Relaxed surfaces of YHf2B6 (P6/mmm)

Miller indices refer to the conventional cell with roughly a = 3.2 Å, c = 10.8 Å. A slab's termination, or an adsorbate's site, needn't be the most stable one. Unless it was free, the lattice is the bulk crystal's, which may come from another functional.

A (0001) slab (12 B, 4 Hf and 2 Y atoms), relaxed in RPBE:
18
Lattice="3.2014 0 0 0 5.5449 0 0 0 26.227" pbc="T T F"
Y 0 0 7.803
B 1.601 0.957 9.63
B 0 1.863 9.65
B 0 3.682 9.65
B 1.601 4.588 9.63
Hf 0 0 11.353
Hf 1.601 2.772 11.381
B 1.601 0.926 13.112
B 0 1.847 13.115
B 0 3.698 13.115
B 1.601 4.619 13.112
Hf 0 0 14.846
Hf 1.601 2.772 14.874
B 1.601 0.91 16.577
B 0 1.815 16.597
B 0 3.73 16.597
B 1.601 4.635 16.577
Y 1.601 2.772 18.424

A (0001) slab with H added as an adsorbate (24 B, 1 H, 8 Hf and 4 Y atoms), relaxed in RPBE with the first 26 atoms held:
37
Lattice="3.2014 5.5449 0 -3.2014 5.5449 0 0 0 26.227" pbc="T T F"
Y 0 0 6.553
Y 0 5.545 6.553
B 0 1.863 8.4
B 0 3.682 8.4
B -1.601 4.588 8.38
B 1.601 4.588 8.38
B -1.601 6.502 8.38
B 1.601 6.502 8.38
B 0 7.408 8.4
B 0 9.227 8.4
Hf 0 0 10.103
Hf -1.601 2.772 10.131
Hf 1.601 2.772 10.131
Hf 0 5.545 10.103
B 0 1.847 11.865
B 0 3.698 11.865
B -1.601 4.619 11.862
B 1.601 4.619 11.862
B -1.601 6.47 11.862
B 1.601 6.47 11.862
B 0 7.392 11.865
B 0 9.243 11.865
Hf 0 0 13.596
Hf -1.601 2.772 13.624
Hf 1.601 2.772 13.624
Hf 0 5.545 13.596
B -1.598 4.636 15.326
B 1.598 4.636 15.326
B -1.603 6.454 15.326
B 1.603 6.454 15.326
B 0 7.356 15.332
B 0 9.279 15.332
B 0 1.818 15.366
B 0 3.726 15.367
Y -1.54 8.318 17.164
Y 1.541 8.318 17.164
H 0 8.322 18.801
